Relaxed structures from a DFT study of an O vacancy near the interface of amorphous Al2O3 on amorphous In3GaZn2O8

They can include metastable forms and reference structures, such as a clean host or a free molecule. Learned potentials proposed many of the starting structures, and made any amorphous part.

A reaction's end (Al52Ga10HIn30O157Zn20, charge +1), relaxed in r2SCAN:
270
Lattice="11 0 0 0 11 0 0 0 26.1985" pbc="T T T"
O 7.525 9.507 0.249
O 0.308 10.079 0.211
In 8.198 3.534 0.445
O 5.508 7.183 0.611
In 2.532 3.748 0.691
Zn 3.575 0.34 0.762
Zn 6.924 0.268 0.813
O 9.209 5.185 1.03
Ga 5.707 5.299 1.073
In 3.433 7.466 1.103
In 9.377 9.111 1.083
O 5.958 3.192 1.164
O 1.286 7.747 1.151
O 3.835 5.227 1.438
In 0.07 6.038 1.432
O 9.149 2.224 1.717
Zn 0.019 2.399 1.651
O 3.254 9.68 1.736
O 3.274 2.022 1.923
Zn 1.317 9.719 1.966
O 1.016 3.957 2.284
O 5.842 0.109 2.429
O 9.443 7.493 2.41
O 0.845 0.774 2.582
O 8.85 10.506 2.592
Zn 8.455 5.726 2.746
In 5.314 2.114 2.807
O 6.517 5.649 2.764
O 3.909 7.268 3.165
Zn 4.107 5.191 3.442
Ga 10.314 0.069 3.546
Ga 2.328 1.519 3.485
Zn 8.858 2.711 3.55
O 0.56 6.497 3.616
In 4.273 9.448 3.565
O 0.245 9.423 3.655
O 7.144 1.957 3.949
O 9.43 4.488 4.029
Ga 10.193 7.728 4.125
O 4.698 3.523 4.22
O 6.138 8.918 4.224
In 7.258 10.689 4.151
O 3.552 0.361 4.285
In 0.637 4.421 4.329
Zn 2.296 7.112 4.3
O 10.029 1.492 4.627
In 6.415 6.881 4.588
O 2.64 5.279 4.844
O 1.76 2.559 4.896
O 8.541 7.115 5.012
O 2.934 8.709 5.231
Zn 1.17 9.478 5.406
In 6.312 2.867 5.64
O 8.853 10.145 5.573
O 6.859 4.978 5.691
O 10.844 8.072 5.916
O 6.364 0.472 6.005
Zn 4.33 0.472 6.051
In 8.958 4.965 6.084
In 3.138 3.857 6.195
O 0.1 4.826 6.321
O 5.14 6.886 6.262
In 9.147 1.018 6.496
Zn 1.16 1.571 6.53
O 4.519 2.344 6.622
O 8.118 2.927 6.774
In 8.881 8.383 6.835
O 1.153 10.638 6.898
Zn 0.385 6.542 7.088
In 3.869 8.215 7.109
Zn 5.859 5.444 7.322
O 10.597 1.988 7.519
O 4.323 10.258 7.614
O 2.119 2.804 7.742
O 9.351 6.41 7.685
O 1.769 7.74 7.885
O 7.165 8.713 7.959
In 6.445 10.735 8.016
O 4.164 4.68 8.069
Ga 0.905 9.444 8.246
O 8.367 0.515 8.422
In 3.993 2.503 8.702
In 7.791 2.729 8.874
O 6.813 4.809 8.937
O 10.153 9.139 8.853
O 5.952 1.666 8.956
In 0.372 2.972 9.12
O 4.389 7.954 9.196
Zn 8.645 5.542 9.275
O 9.438 3.803 9.746
Zn 2.257 7.492 9.833
In 6.555 8.04 9.828
In 3.952 10.05 9.825
O 1.816 9.603 9.858
O 3.269 1.017 9.976
In 4.771 5.203 10.034
In 9.26 0.013 10.227
O 6.086 10.068 10.258
O 10.862 1.269 10.393
O 1.823 3.71 10.395
Ga 10.117 7.99 10.36
O 8.474 7.119 10.47
O 0.503 6.862 10.612
Zn 1.522 0.408 10.661
O 4.61 3.244 10.719
O 7.963 1.636 10.921
Zn 5.964 1.753 10.962
O 3.192 6.312 11.062
O 5.985 6.462 11.182
Ga 2.987 2.75 11.578
O 9.738 9.386 11.599
In 1.421 5.305 11.832
In 9.226 2.928 11.918
O 3.781 9.443 11.956
Zn 7.797 6.358 12.211
O 2.144 1.258 12.321
In 4.513 7.425 12.345
O 10.835 4.014 12.445
Zn 5.671 10.252 12.386
O 5.33 1.088 12.629
O 7.894 4.484 12.639
O 2.892 4.096 12.83
O 6.351 8.503 12.767
O 10.069 1.385 13.314
Ga 9.947 8.816 13.352
Ga 0.884 1.411 13.613
In 2.549 9.506 13.638
O 0.695 8.376 13.692
O 8.734 7.3 13.781
O 0.954 5.679 14.015
O 3.422 7.558 14.03
Ga 5.915 1.708 14.245
O 5.538 3.601 14.225
Al 7.255 4.055 14.217
Al 0.068 4.197 14.163
O 7.695 2.327 14.413
Zn 3.782 4.319 14.426
In 7.154 8.698 14.644
O 1.362 10.928 14.587
O 1.062 2.865 14.72
O 6.395 10.65 14.736
O 9.369 9.863 14.785
Al 0.856 7.117 14.941
O 9.612 4.432 15.132
In 9.182 1.075 15.205
O 7.232 5.531 15.287
Al 8.973 6.111 15.433
O 3.134 9.406 15.74
O 10.301 7.309 15.828
O 4.099 5.773 15.887
Al 3.698 7.649 15.862
O 5.681 7.694 15.947
O 5.281 1.568 16.053
O 1.986 6.923 16.242
O 3.059 3.551 16.3
Al 9.809 8.972 16.318
Al 1.876 10.534 16.283
Al 6.216 0.118 16.43
Al 5.809 5.847 16.398
Al 1.293 2.653 16.504
O 10.456 2.091 16.64
O 8.109 8.519 16.64
Al 2.434 5.23 16.698
O 7.925 0.444 16.834
O 2.121 1.157 16.877
O 0.308 9.762 16.934
Al 4.592 2.912 16.992
O 0.709 4.365 16.967
Al 9.835 3.728 17.08
O 5.76 4.228 17.301
O 9.041 5.449 17.287
O 5.535 9.855 17.434
Al 6.567 8.292 17.499
O 8.127 3.062 17.632
H 9.683 5.978 17.806
O 3.886 7.766 17.883
O 6.667 6.452 17.97
Al 7.295 4.539 18.24
O 2.595 10.281 18.231
Al 7.965 1.419 18.301
Al 4.09 9.428 18.339
O 4.183 2.125 18.493
O 2.516 5.354 18.462
Al 2.552 1.189 18.712
Al 0.831 9.668 18.677
O 1.443 2.639 18.759
O 10.227 3.594 19.045
Al 1.028 4.441 19
Al 2.699 7.013 18.951
O 6.488 0.778 19.1
O 1.312 8.049 19.182
O 10.902 5.863 19.271
O 6.819 8.601 19.258
O 10.117 9.153 19.262
O 9.316 1.009 19.361
O 0.763 0.272 19.524
Al 10.881 1.944 19.46
Al 7.189 6.895 19.707
Al 10.615 7.511 19.917
Al 5.07 1.652 19.967
Al 9.383 5.038 19.956
O 8.865 6.835 20.128
O 4.519 9.426 20.133
Al 9.445 10.454 20.229
Al 6.358 10.088 20.251
O 3.32 0.957 20.409
O 3.411 6.83 20.562
O 5.914 6.37 20.846
O 1.69 4.444 20.903
O 5.894 2.949 20.995
O 7.936 10.303 21.043
O 0.401 1.976 21.224
O 5.557 0.453 21.336
Al 4.802 7.82 21.303
Al 0.914 0.261 21.425
Al 5.912 4.692 21.505
O 2.036 9.884 21.528
Al 3.755 10.548 21.458
O 9.811 4.641 21.617
O 0.131 7.448 21.606
Al 2.839 5.579 21.654
O 10.375 10.463 21.707
O 6.157 8.813 21.947
Al 1.287 3.17 22.077
Al 6.478 1.73 22.334
O 4.223 4.619 22.254
Al 1.658 8.224 22.395
Al 0.069 5.8 22.538
O 3.588 8.331 22.579
Al 7.517 9.643 22.631
O 8.129 2.357 22.715
O 7.107 4.904 22.868
O 1.836 6.378 22.854
O 2.673 2.457 23.003
Al 8.774 4.176 22.994
O 3.946 10.974 23.263
O 0.95 0.461 23.407
O 0.584 4.105 23.357
Al 10.409 10.072 23.412
O 6.944 0.129 23.534
O 8.933 8.964 23.455
Al 4.036 3.425 23.564
O 5.517 2.458 23.687
O 9.705 5.935 23.714
Al 2.586 0.88 23.854
O 0.689 8.86 23.85
O 4.949 6.463 24.046
Al 4.078 7.927 24.212
Al 8.547 1.604 24.287
Al 6.495 5.81 24.288
Al 5.354 10.822 24.346
Al 9.175 7.437 24.399
O 9.79 0.372 24.574
O 9.307 3.405 24.623
O 5.312 9.123 24.823
O 7.49 7.169 24.86
Al 0.042 3.854 24.999
O 3.939 3.397 25.334
O 2.749 8.056 25.341
Al 0.489 0.616 25.378
O 2.308 0.605 25.532
O 7.412 1.82 25.646
Al 5.631 2.602 25.603
O 6.534 4.644 25.61
Al 0.957 8.427 25.616
O 5.141 0.784 25.826
O 10.205 7.785 25.779
Al 6.481 8.257 25.846
O 0.429 2.336 25.882
O 0.982 4.968 25.99

A reaction's end (Al52Ga10HIn30O157Zn20, charge +1), relaxed in r2SCAN:
270
Lattice="11 0 0 0 11 0 0 0 26.1985" pbc="T T T"
O 0.301 10.054 0.218
O 7.53 9.49 0.252
In 8.194 3.526 0.448
O 5.499 7.161 0.6
In 2.529 3.746 0.694
Zn 3.574 0.338 0.779
Zn 6.941 0.256 0.835
O 9.198 5.189 1.014
Ga 5.702 5.279 1.079
In 3.433 7.458 1.12
In 9.377 9.098 1.105
O 5.952 3.185 1.173
O 1.286 7.723 1.159
O 3.829 5.222 1.439
In 0.071 6.013 1.444
O 9.149 2.228 1.721
Zn 0.018 2.395 1.655
O 3.251 9.671 1.743
O 3.266 2.027 1.92
Zn 1.317 9.713 1.974
O 1.002 3.97 2.277
O 5.839 0.11 2.43
O 9.441 7.482 2.422
O 0.843 0.773 2.58
O 8.841 10.517 2.584
Zn 8.448 5.726 2.74
In 5.305 2.109 2.822
O 6.513 5.652 2.762
O 3.917 7.266 3.173
Zn 4.121 5.202 3.447
Ga 2.321 1.525 3.486
Ga 10.305 0.071 3.55
Zn 8.856 2.726 3.554
O 0.566 6.502 3.624
O 0.236 9.425 3.645
In 4.275 9.453 3.577
O 7.146 1.966 3.948
O 9.433 4.504 4.024
Ga 10.193 7.725 4.138
O 4.707 3.535 4.217
O 6.149 8.921 4.205
In 7.257 10.698 4.163
O 3.564 0.381 4.273
In 0.642 4.428 4.337
Zn 2.303 7.123 4.317
O 10.04 1.51 4.614
In 6.423 6.894 4.599
O 2.646 5.289 4.839
O 1.766 2.575 4.891
O 8.543 7.132 5.027
O 2.95 8.722 5.233
Zn 1.18 9.483 5.39
In 6.318 2.88 5.644
O 8.867 10.164 5.564
O 6.856 4.996 5.69
O 10.855 8.088 5.914
O 6.35 0.481 5.994
Zn 4.315 0.495 6.055
In 8.961 4.993 6.082
In 3.152 3.89 6.201
O 0.108 4.838 6.326
O 5.152 6.925 6.281
In 9.168 1.043 6.486
Zn 1.186 1.588 6.534
O 4.519 2.369 6.615
O 8.141 2.951 6.754
In 8.891 8.416 6.866
O 1.193 10.657 6.869
Zn 0.395 6.563 7.089
In 3.89 8.255 7.141
Zn 5.871 5.479 7.33
O 10.625 1.97 7.538
O 4.301 10.299 7.619
O 2.13 2.842 7.738
O 9.371 6.432 7.67
O 1.796 7.759 7.882
O 7.172 8.736 8.001
In 6.436 10.755 8.012
O 4.181 4.714 8.079
Ga 0.944 9.471 8.224
O 8.367 0.543 8.388
In 4.006 2.545 8.703
O 10.186 9.156 8.794
O 5.96 1.712 8.909
In 7.796 2.772 8.859
O 6.843 4.819 8.922
In 0.392 3.031 9.1
Zn 8.647 5.599 9.265
O 4.381 8.033 9.256
O 9.459 3.855 9.718
Zn 2.296 7.5 9.828
In 6.575 8.168 9.937
O 1.816 9.658 9.851
In 3.953 10.115 9.867
O 3.255 1.085 10.002
In 4.834 5.2 10.054
In 9.286 0.071 10.172
O 6.076 10.216 10.206
Ga 10.173 8.046 10.339
O 10.852 1.365 10.41
O 1.841 3.736 10.4
O 8.517 7.2 10.423
O 0.545 6.9 10.627
Zn 1.491 0.444 10.664
O 4.647 3.246 10.72
Zn 5.975 1.637 10.912
O 7.971 1.671 10.881
O 3.218 6.303 11.065
O 6.035 6.477 11.166
O 9.874 9.512 11.518
Ga 3.015 2.739 11.56
In 9.275 2.941 11.849
In 1.444 5.304 11.853
O 3.752 9.524 11.998
Zn 7.896 6.372 12.148
O 2.122 1.279 12.324
In 4.508 7.47 12.294
O 10.852 4.027 12.465
O 8.004 4.526 12.638
O 6.28 8.573 12.647
O 5.308 1.226 12.669
Zn 5.547 10.345 12.727
O 2.91 4.069 12.844
O 10.042 1.41 13.307
Ga 9.952 8.949 13.288
O 8.731 7.548 13.507
Ga 0.861 1.436 13.605
In 2.483 9.475 13.631
O 0.654 8.374 13.725
O 3.416 7.533 14
O 0.956 5.651 14.061
Ga 5.89 2.017 14.191
O 5.66 3.871 14.25
Al 0.004 4.208 14.191
Al 7.471 4.184 14.272
Zn 3.826 4.468 14.377
O 7.7 2.401 14.466
In 7.163 8.537 14.547
O 6.359 10.474 14.647
O 1.328 10.94 14.573
O 0.991 2.868 14.747
O 9.421 9.917 14.802
Al 0.791 7.098 14.953
In 9.165 1.074 15.201
O 9.543 4.419 15.194
O 7.314 5.682 15.323
O 3.099 9.395 15.721
Al 3.672 7.645 15.83
O 5.257 1.578 15.928
O 4.073 5.776 15.901
Al 8.992 5.985 15.934
O 10.238 7.261 15.85
O 5.647 7.691 15.901
O 1.955 6.916 16.241
Al 6.159 0.074 16.268
O 3.042 3.543 16.3
Al 9.786 8.963 16.287
Al 1.847 10.531 16.251
Al 5.802 5.845 16.361
Al 1.272 2.64 16.507
O 8.101 8.472 16.619
O 10.434 2.043 16.691
Al 2.401 5.213 16.691
O 7.841 0.397 16.775
O 2.113 1.143 16.868
Al 4.589 2.898 16.948
O 0.306 9.726 16.932
O 0.681 4.331 17.027
Al 9.786 3.63 17.227
O 5.787 4.202 17.228
Al 6.537 8.307 17.447
O 5.511 9.87 17.387
O 8.908 5.227 17.536
O 8.076 2.911 17.774
O 6.603 6.459 17.927
O 3.907 7.763 17.873
Al 7.311 4.474 18.192
O 2.605 10.275 18.232
Al 7.927 1.258 18.31
Al 4.101 9.425 18.337
O 4.239 2.074 18.451
O 2.513 5.331 18.463
Al 2.591 1.172 18.686
Al 0.858 9.645 18.654
O 1.456 2.588 18.788
Al 2.759 6.978 18.941
Al 1.036 4.399 19.015
O 10.239 3.504 19.099
O 6.481 0.651 19.159
O 1.378 8.026 19.167
O 6.794 8.555 19.232
O 9.32 0.89 19.34
O 10.151 9.065 19.266
O 10.899 5.819 19.373
Al 10.89 1.852 19.467
O 0.754 0.203 19.554
Al 7.07 6.811 19.633
Al 9.383 4.951 19.864
Al 10.781 7.487 19.886
Al 5.089 1.598 19.961
O 4.518 9.394 20.146
Al 9.462 10.361 20.238
O 8.781 6.908 20.307
Al 6.361 10.038 20.26
O 3.349 0.934 20.386
O 3.412 6.795 20.572
O 1.699 4.392 20.908
O 5.886 6.341 20.862
O 5.899 2.907 20.986
O 7.948 10.213 21.051
O 0.392 1.921 21.238
H 8.77 6.99 21.273
Al 4.786 7.794 21.331
Al 0.903 0.209 21.448
O 5.556 0.411 21.372
Al 5.907 4.65 21.499
O 2.051 9.86 21.547
Al 3.765 10.539 21.463
O 9.748 4.659 21.582
O 0.115 7.439 21.609
Al 2.839 5.538 21.656
O 10.375 10.398 21.725
O 6.154 8.767 21.968
Al 1.284 3.121 22.077
Al 6.469 1.7 22.341
O 4.22 4.574 22.252
Al 1.663 8.198 22.425
Al 0.062 5.759 22.522
O 3.574 8.292 22.602
O 8.124 2.322 22.712
Al 7.502 9.619 22.656
O 1.818 6.338 22.839
O 7.101 4.881 22.86
O 2.66 2.423 23.019
Al 8.758 4.131 22.974
O 0.537 4.066 23.331
O 3.939 10.947 23.279
O 0.94 0.419 23.424
Al 10.4 10.033 23.434
O 8.922 8.918 23.46
O 6.947 0.107 23.553
Al 4.03 3.39 23.57
O 5.515 2.432 23.691
O 9.692 5.94 23.679
Al 2.575 0.845 23.872
O 0.681 8.821 23.866
O 4.946 6.437 24.029
Al 4.084 7.902 24.232
Al 8.533 1.573 24.295
Al 6.488 5.782 24.289
Al 9.171 7.408 24.434
Al 5.349 10.806 24.364
O 9.775 0.339 24.58
O 9.29 3.391 24.614
O 5.319 9.102 24.828
O 7.484 7.137 24.872
Al 0.029 3.823 24.992
O 3.934 3.38 25.336
O 2.749 8.034 25.35
Al 0.477 0.59 25.392
O 2.296 0.586 25.55
Al 5.629 2.59 25.616
O 6.521 4.612 25.604
Al 0.956 8.4 25.635
O 7.409 1.803 25.658
O 5.135 0.773 25.834
O 10.204 7.761 25.8
O 0.403 2.31 25.877
Al 6.485 8.239 25.858
O 0.971 4.943 25.971

A reaction's end (Al52Ga10HIn30O157Zn20, charge +1), relaxed in r2SCAN:
270
Lattice="11 0 0 0 11 0 0 0 26.1985" pbc="T T T"
O 7.525 9.5 0.249
O 0.297 10.059 0.208
In 8.201 3.532 0.441
O 5.502 7.168 0.594
In 2.527 3.752 0.693
Zn 3.58 0.344 0.773
Zn 6.942 0.265 0.826
O 9.2 5.191 1.018
Ga 5.706 5.288 1.078
In 3.436 7.464 1.104
O 1.291 7.734 1.146
In 9.378 9.102 1.082
O 5.963 3.188 1.171
O 3.833 5.226 1.436
In 0.07 6.028 1.426
Zn 0.021 2.404 1.638
O 9.153 2.227 1.713
O 3.254 9.676 1.734
O 3.271 2.03 1.919
Zn 1.318 9.715 1.96
O 1.003 3.975 2.27
O 5.841 0.116 2.426
O 9.445 7.491 2.41
O 0.845 0.78 2.567
O 8.844 10.514 2.579
Zn 8.451 5.734 2.74
In 5.31 2.115 2.816
O 6.514 5.658 2.763
O 3.913 7.272 3.163
Zn 4.12 5.206 3.442
Ga 10.31 0.077 3.532
Ga 2.322 1.526 3.48
Zn 8.86 2.724 3.546
O 0.565 6.506 3.614
O 0.242 9.432 3.641
In 4.273 9.454 3.569
O 7.149 1.967 3.947
O 9.433 4.502 4.021
Ga 10.195 7.734 4.127
O 4.707 3.538 4.216
O 6.146 8.924 4.206
In 7.259 10.699 4.155
O 3.557 0.376 4.274
In 0.641 4.434 4.327
Zn 2.301 7.126 4.306
O 10.038 1.504 4.611
In 6.422 6.897 4.596
O 2.645 5.292 4.835
O 1.764 2.576 4.885
O 8.546 7.132 5.016
O 2.948 8.721 5.231
Zn 1.18 9.489 5.387
In 6.318 2.881 5.64
O 8.857 10.162 5.569
O 6.857 4.997 5.689
O 10.855 8.091 5.907
O 6.351 0.483 5.993
Zn 4.317 0.492 6.051
In 8.962 4.991 6.076
In 3.149 3.886 6.192
O 0.108 4.839 6.318
O 5.151 6.924 6.279
In 9.162 1.04 6.484
Zn 1.18 1.589 6.525
O 4.518 2.367 6.612
O 8.137 2.95 6.756
In 8.891 8.412 6.857
O 1.19 10.657 6.871
Zn 0.395 6.563 7.078
In 3.886 8.254 7.134
Zn 5.868 5.476 7.327
O 10.619 1.977 7.527
O 4.303 10.298 7.62
O 2.127 2.84 7.734
O 9.369 6.429 7.666
O 1.791 7.756 7.881
O 7.17 8.734 7.99
In 6.438 10.753 8.009
O 4.178 4.71 8.077
Ga 0.939 9.468 8.223
O 8.366 0.545 8.396
In 4.003 2.54 8.697
O 10.183 9.154 8.799
O 5.957 1.706 8.915
In 7.793 2.769 8.86
O 6.838 4.818 8.923
In 0.385 3.024 9.096
O 4.378 8.025 9.248
Zn 8.646 5.596 9.261
O 9.454 3.853 9.726
Zn 2.29 7.499 9.828
O 1.818 9.651 9.848
In 6.567 8.151 9.913
In 3.954 10.111 9.865
O 3.253 1.083 10.001
In 4.825 5.2 10.05
In 9.277 0.07 10.184
O 6.078 10.197 10.215
Ga 10.167 8.044 10.342
O 10.85 1.358 10.407
O 1.825 3.731 10.402
O 8.512 7.195 10.424
O 0.54 6.9 10.633
Zn 1.488 0.435 10.66
O 4.639 3.245 10.717
Zn 5.97 1.647 10.915
O 7.967 1.677 10.892
O 3.213 6.302 11.066
O 6.029 6.478 11.164
O 9.864 9.504 11.528
Ga 3.004 2.731 11.551
In 9.268 2.95 11.861
In 1.437 5.302 11.853
O 3.754 9.515 11.995
Zn 7.887 6.383 12.153
O 2.119 1.267 12.321
In 4.504 7.463 12.3
O 10.834 4.045 12.483
O 5.314 1.21 12.668
O 8.003 4.541 12.669
O 6.276 8.552 12.683
Zn 5.557 10.329 12.711
O 2.903 4.062 12.833
O 10.038 1.404 13.308
Ga 9.954 8.938 13.298
O 8.734 7.535 13.527
Ga 0.859 1.424 13.603
In 2.489 9.479 13.635
O 0.658 8.37 13.728
O 3.421 7.544 14.011
O 0.979 5.648 14.073
Ga 5.898 1.989 14.193
O 5.644 3.847 14.24
Al 0.021 4.211 14.208
Al 7.432 4.175 14.28
Zn 3.812 4.437 14.376
O 7.704 2.403 14.477
In 7.182 8.556 14.563
O 1.325 10.932 14.579
O 1 2.857 14.738
O 6.366 10.485 14.652
O 9.413 9.906 14.813
Al 0.799 7.098 14.959
In 9.175 1.073 15.209
O 9.596 4.421 15.262
O 7.326 5.622 15.406
O 3.106 9.397 15.728
Al 3.663 7.647 15.844
O 5.264 1.571 15.935
O 4.069 5.779 15.884
O 10.251 7.263 15.865
O 5.665 7.672 15.937
Al 9.016 5.987 15.974
Al 6.165 0.071 16.28
O 3.052 3.537 16.265
O 1.955 6.918 16.253
Al 9.793 8.963 16.307
Al 1.849 10.525 16.263
Al 5.775 5.857 16.389
Al 1.293 2.628 16.497
O 8.108 8.445 16.623
O 10.459 2.031 16.689
Al 2.412 5.209 16.68
O 7.852 0.387 16.78
O 2.142 1.139 16.86
Al 4.572 2.881 16.944
O 0.308 9.73 16.936
O 0.719 4.322 17.022
Al 9.84 3.636 17.21
O 5.756 4.198 17.221
O 5.51 9.863 17.384
Al 6.547 8.303 17.455
O 8.963 5.23 17.594
O 8.085 2.925 17.708
O 3.896 7.758 17.875
Al 7.328 4.495 18.019
O 6.652 6.395 18
O 2.598 10.271 18.235
Al 7.93 1.284 18.296
Al 4.094 9.421 18.333
O 2.59 5.311 18.44
O 4.223 2.085 18.455
Al 2.583 1.155 18.692
Al 0.839 9.639 18.672
O 1.459 2.575 18.773
Al 2.719 6.976 18.936
Al 1.135 4.375 19.03
O 6.474 0.695 19.142
O 10.238 3.518 19.083
O 1.344 8.03 19.183
O 6.809 8.616 19.217
O 9.311 0.922 19.34
O 10.124 9.1 19.253
O 0.096 5.8 19.416
O 0.751 0.216 19.547
Al 10.884 1.87 19.467
H 7.644 4.582 19.683
Al 7.184 6.947 19.678
Al 9.52 5.043 19.809
Al 10.654 7.467 19.881
Al 5.077 1.632 19.965
O 8.873 6.745 19.974
O 4.524 9.408 20.135
Al 6.352 10.088 20.249
Al 9.451 10.387 20.235
O 3.344 0.941 20.39
O 3.446 6.773 20.546
O 5.959 6.309 20.814
O 1.793 4.324 20.884
O 5.903 2.955 20.979
O 7.935 10.245 21.045
O 0.391 1.933 21.234
Al 4.801 7.779 21.306
Al 0.895 0.222 21.442
O 5.554 0.444 21.359
O 9.753 4.664 21.545
O 2.041 9.87 21.536
Al 3.755 10.534 21.456
Al 5.87 4.672 21.569
Al 2.834 5.539 21.64
O 0.064 7.482 21.604
O 10.362 10.425 21.723
O 6.163 8.756 21.941
Al 1.294 3.121 22.078
Al 6.479 1.715 22.34
O 4.207 4.598 22.294
Al 1.631 8.207 22.385
Al 0.011 5.802 22.479
O 3.572 8.289 22.567
Al 7.505 9.614 22.641
O 8.129 2.342 22.704
O 1.785 6.35 22.78
O 7.101 4.882 22.875
O 2.66 2.42 23.033
Al 8.778 4.17 22.963
O 0.539 4.087 23.306
O 3.941 10.942 23.268
O 0.94 0.426 23.418
Al 10.394 10.045 23.429
O 6.938 0.109 23.531
O 8.919 8.941 23.473
Al 4.02 3.389 23.588
O 5.514 2.443 23.685
O 9.679 5.914 23.687
Al 2.577 0.835 23.867
O 0.681 8.833 23.852
O 4.967 6.464 24.008
Al 4.083 7.919 24.203
Al 8.555 1.607 24.286
Al 6.5 5.798 24.296
Al 9.173 7.412 24.406
Al 5.354 10.814 24.353
O 9.78 0.359 24.578
O 9.301 3.398 24.607
O 5.317 9.111 24.817
O 7.493 7.149 24.876
Al 0.041 3.843 24.97
O 3.941 3.385 25.348
O 2.751 8.031 25.33
Al 0.479 0.601 25.383
O 2.299 0.578 25.545
O 7.414 1.815 25.643
Al 5.637 2.596 25.613
O 6.522 4.625 25.608
Al 0.958 8.404 25.616
O 5.14 0.78 25.826
O 10.209 7.757 25.78
Al 6.483 8.249 25.849
O 0.423 2.327 25.863
O 0.979 4.957 25.962
